Relaxed surfaces of Zn2Ni11O13 (Immm)

Miller indices refer to the conventional cell with roughly a = 3.0 Å, b = 4.2 Å, c = 39.0 Å. A slab's termination, or an adsorbate's site, needn't be the most stable one. Unless it was free, the lattice is the bulk crystal's, which may come from another functional.

A (011) slab with H added as an adsorbate (1 H, 44 Ni, 52 O and 8 Zn atoms, net moment 1 μB), relaxed in r2SCAN+U with the first 31 atoms held:
105
Lattice="5.9331 0 0 1.4822 19.4157 0 0 0 22.3176" pbc="T T F"
Zn 1.479 13.589 5.842
O 2.929 14.786 5.92
O 5.962 14.785 5.924
Ni 4.443 16.079 6.072
Ni 1.476 16.197 6.128
O 2.977 17.587 6.261
O 5.912 17.588 6.261
Ni 1.475 19.021 6.429
Ni 4.442 19.011 6.428
O 1.477 1.054 6.568
O 4.447 1.055 6.568
Ni 2.96 2.498 6.738
Ni 5.927 2.501 6.738
O 1.482 3.967 6.858
O 4.447 3.968 6.858
Zn 2.969 5.44 7.032
Zn 5.935 5.44 7.032
O 1.491 6.929 7.178
O 4.458 6.932 7.18
Ni 2.975 8.377 7.378
Ni 5.948 8.377 7.378
O 1.492 9.846 7.512
O 4.458 9.84 7.513
O 1.49 12.709 7.62
Ni 3.006 11.282 7.695
Ni 5.912 11.282 7.695
O 4.456 12.753 7.859
Ni 3.03 14.31 7.918
Ni 5.875 14.311 7.924
O 1.486 15.77 8.171
O 4.452 15.796 8.151
Ni 2.971 17.266 8.303
Ni 5.935 17.265 8.303
O 1.487 18.76 8.478
O 4.453 18.762 8.483
Ni 1.489 0.795 8.625
Ni 4.451 0.795 8.625
O 2.97 2.286 8.798
O 5.936 2.285 8.805
Ni 1.482 3.735 8.934
Ni 4.457 3.735 8.933
O 2.969 5.203 9.084
O 5.936 5.197 9.141
Ni 1.48 6.692 9.254
Ni 4.456 6.694 9.256
O 2.964 8.126 9.427
O 5.935 8.127 9.431
Ni 1.486 9.635 9.595
Ni 4.451 9.638 9.6
O 2.947 11.08 9.745
O 5.957 11.083 9.747
Zn 1.495 12.607 9.932
Zn 4.451 12.593 9.908
O 2.966 14.1 10.015
O 5.947 14.102 10.024
Ni 1.496 15.548 10.216
Ni 4.453 15.55 10.218
O 5.938 17.049 10.379
O 2.974 17.052 10.379
Ni 1.489 18.491 10.548
Ni 4.457 18.492 10.548
O 1.486 0.572 10.714
O 4.456 0.572 10.715
Ni 2.971 2.01 10.89
Ni 5.938 2.012 10.872
O 1.518 3.496 11.087
O 4.419 3.497 11.088
Zn 2.969 4.992 11.082
Zn 5.936 4.975 11.231
O 1.513 6.415 11.382
O 4.424 6.414 11.383
Ni 2.959 7.944 11.539
Ni 5.934 7.955 11.516
O 4.444 9.378 11.628
O 1.476 9.387 11.672
Ni 2.934 10.921 11.896
Ni 5.96 10.932 11.914
O 4.466 12.425 11.997
O 1.494 12.454 11.955
Ni 5.969 13.886 12.11
Ni 2.988 13.865 12.181
O 1.504 15.358 12.281
O 4.472 15.356 12.266
Ni 2.987 16.782 12.42
Ni 5.954 16.784 12.421
O 1.498 18.275 12.61
O 4.464 18.274 12.611
Ni 1.505 0.279 12.748
Ni 4.462 0.278 12.749
O 5.944 1.763 12.94
O 2.976 1.788 12.975
Ni 1.448 3.183 13.104
Ni 4.505 3.179 13.104
O 5.937 4.694 13.333
Ni 1.434 6.274 13.423
Ni 4.492 6.252 13.42
O 2.96 7.565 13.59
O 5.934 7.642 13.558
O 2.974 4.623 13.682
Ni 4.418 9.099 13.694
Ni 1.441 9.269 13.75
O 3 10.447 13.854
O 5.813 10.48 13.87
Zn 4.375 11.855 14.159
H 2.969 4.566 14.647

A (011) slab with H added as an adsorbate (1 H, 44 Ni, 52 O and 8 Zn atoms, net moment 1 μB), relaxed in r2SCAN+U with the first 31 atoms held:
105
Lattice="5.9331 0 0 1.4822 19.4157 0 0 0 22.3176" pbc="T T F"
Zn 1.479 13.589 5.842
O 2.929 14.786 5.92
O 5.962 14.785 5.924
Ni 4.443 16.079 6.072
Ni 1.476 16.197 6.128
O 2.977 17.587 6.261
O 5.912 17.588 6.261
Ni 1.475 19.021 6.429
Ni 4.442 19.011 6.428
O 1.477 1.054 6.568
O 4.447 1.055 6.568
Ni 2.96 2.498 6.738
Ni 5.927 2.501 6.738
O 1.482 3.967 6.858
O 4.447 3.968 6.858
Zn 2.969 5.44 7.032
Zn 5.935 5.44 7.032
O 1.491 6.929 7.178
O 4.458 6.932 7.18
Ni 2.975 8.377 7.378
Ni 5.948 8.377 7.378
O 1.492 9.846 7.512
O 4.458 9.84 7.513
O 1.49 12.709 7.62
Ni 3.006 11.282 7.695
Ni 5.912 11.282 7.695
O 4.456 12.753 7.859
Ni 3.03 14.31 7.918
Ni 5.875 14.311 7.924
O 1.486 15.77 8.171
O 4.452 15.796 8.151
Ni 2.97 17.277 8.302
Ni 5.934 17.276 8.3
O 1.486 18.75 8.475
O 4.452 18.754 8.48
Ni 1.486 0.801 8.623
Ni 4.452 0.801 8.623
O 2.97 2.275 8.783
O 5.936 2.275 8.783
Ni 1.486 3.736 8.938
Ni 4.452 3.737 8.938
O 2.969 5.209 9.125
O 5.936 5.209 9.125
Ni 1.487 6.682 9.258
Ni 4.453 6.682 9.258
O 2.971 8.157 9.423
O 5.932 8.155 9.421
Ni 1.479 9.625 9.588
Ni 4.462 9.628 9.592
O 2.945 11.089 9.756
O 5.964 11.107 9.78
Zn 1.5 12.611 9.94
Zn 4.447 12.608 9.914
O 2.953 14.095 10.026
O 5.959 14.083 10.041
Ni 1.489 15.569 10.212
Ni 4.453 15.571 10.213
O 2.972 17.043 10.379
O 5.933 17.043 10.376
Ni 1.487 18.505 10.548
Ni 4.453 18.507 10.55
O 1.485 0.555 10.705
O 4.453 0.555 10.705
Ni 2.97 2.013 10.872
Ni 5.936 2.013 10.872
O 1.486 3.463 11.021
O 4.452 3.463 11.021
Zn 2.969 4.961 11.204
Zn 5.935 4.961 11.201
O 1.484 6.476 11.339
O 4.452 6.476 11.34
Ni 2.967 7.92 11.505
Ni 5.935 7.928 11.513
O 1.472 9.412 11.672
O 4.465 9.414 11.661
Ni 2.974 10.842 11.826
Ni 5.932 10.94 11.915
O 4.438 12.435 12.012
O 1.507 12.432 12.078
Ni 5.94 13.917 12.106
Ni 2.982 13.948 12.161
O 1.483 15.369 12.277
O 4.474 15.37 12.266
Ni 2.98 16.827 12.422
Ni 5.948 16.831 12.421
O 1.496 18.282 12.611
O 4.459 18.282 12.613
Ni 1.497 0.327 12.752
Ni 4.464 0.327 12.752
O 2.976 1.784 12.942
O 5.942 1.784 12.942
Ni 1.491 3.241 13.073
Ni 4.457 3.241 13.073
O 2.968 4.707 13.27
O 5.935 4.705 13.269
Ni 1.476 6.169 13.384
Ni 4.451 6.169 13.385
O 2.961 7.603 13.56
O 5.926 7.617 13.567
Ni 1.503 9.05 13.713
Ni 4.409 9.056 13.708
O 2.948 10.401 13.889
O 5.919 10.363 13.889
Zn 2.848 12.266 13.907
H 5.881 11.06 14.548

A (011) slab (44 Ni, 52 O and 8 Zn atoms), relaxed in r2SCAN+U with the first 31 atoms held:
104
Lattice="5.9331 0 0 1.4822 19.4157 0 0 0 22.3176" pbc="T T F"
Zn 1.479 13.589 5.842
O 2.929 14.786 5.92
O 5.962 14.785 5.924
Ni 4.443 16.079 6.072
Ni 1.476 16.197 6.128
O 2.977 17.587 6.261
O 5.912 17.588 6.261
Ni 1.475 19.021 6.429
Ni 4.442 19.011 6.428
O 1.477 1.054 6.568
O 4.447 1.055 6.568
Ni 2.96 2.498 6.738
Ni 5.927 2.501 6.738
O 1.482 3.967 6.858
O 4.447 3.968 6.858
Zn 2.969 5.44 7.032
Zn 5.935 5.44 7.032
O 1.491 6.929 7.178
O 4.458 6.932 7.18
Ni 2.975 8.377 7.378
Ni 5.948 8.377 7.378
O 1.492 9.846 7.512
O 4.458 9.84 7.513
O 1.49 12.709 7.62
Ni 3.006 11.282 7.695
Ni 5.912 11.282 7.695
O 4.456 12.753 7.859
Ni 3.03 14.31 7.918
Ni 5.875 14.311 7.924
O 1.486 15.77 8.171
O 4.452 15.796 8.151
Ni 2.97 17.279 8.301
Ni 5.934 17.279 8.299
O 1.486 18.748 8.475
O 4.453 18.752 8.479
Ni 1.486 0.803 8.623
Ni 4.452 0.803 8.623
O 2.971 2.273 8.782
O 5.937 2.272 8.782
Ni 1.486 3.738 8.938
Ni 4.453 3.738 8.938
O 2.969 5.208 9.124
O 5.938 5.208 9.124
Ni 1.488 6.684 9.26
Ni 4.454 6.682 9.258
O 2.975 8.158 9.419
O 5.931 8.158 9.42
Ni 1.488 9.626 9.598
Ni 4.454 9.627 9.596
O 2.932 11.11 9.772
O 5.976 11.11 9.773
Zn 1.488 12.597 9.897
Zn 4.454 12.597 9.905
O 2.929 14.085 10.036
O 5.976 14.086 10.036
Ni 1.487 15.572 10.214
Ni 4.454 15.572 10.208
O 2.974 17.039 10.376
O 5.931 17.039 10.376
Ni 1.487 18.507 10.546
Ni 4.454 18.508 10.549
O 1.486 0.552 10.703
O 4.454 0.552 10.703
Ni 2.971 2.015 10.871
Ni 5.937 2.015 10.871
O 1.487 3.46 11.017
O 4.454 3.459 11.018
Zn 2.972 4.964 11.203
Zn 5.937 4.965 11.203
O 1.489 6.476 11.338
O 4.455 6.472 11.333
Ni 2.974 7.926 11.514
Ni 5.936 7.927 11.516
O 1.488 9.423 11.656
O 4.454 9.41 11.661
Ni 3.028 10.896 11.907
Ni 5.881 10.896 11.901
O 4.457 12.461 11.947
Ni 3.001 13.926 12.101
Ni 5.92 13.926 12.103
O 1.491 12.503 12.229
O 1.493 15.369 12.295
O 4.46 15.367 12.263
Ni 2.977 16.834 12.419
Ni 5.951 16.834 12.419
O 1.495 18.282 12.608
O 4.461 18.278 12.612
Ni 1.498 0.33 12.75
Ni 4.464 0.33 12.75
O 2.977 1.78 12.939
O 5.943 1.78 12.939
Ni 1.493 3.242 13.071
Ni 4.46 3.243 13.072
O 2.97 4.697 13.266
O 5.941 4.697 13.266
Ni 1.485 6.163 13.385
Ni 4.452 6.172 13.386
O 2.985 7.595 13.559
O 5.918 7.594 13.56
Ni 1.48 8.991 13.692
Ni 4.446 9.11 13.745
O 2.932 10.402 13.901
O 5.964 10.402 13.897
Zn 1.481 11.602 13.989
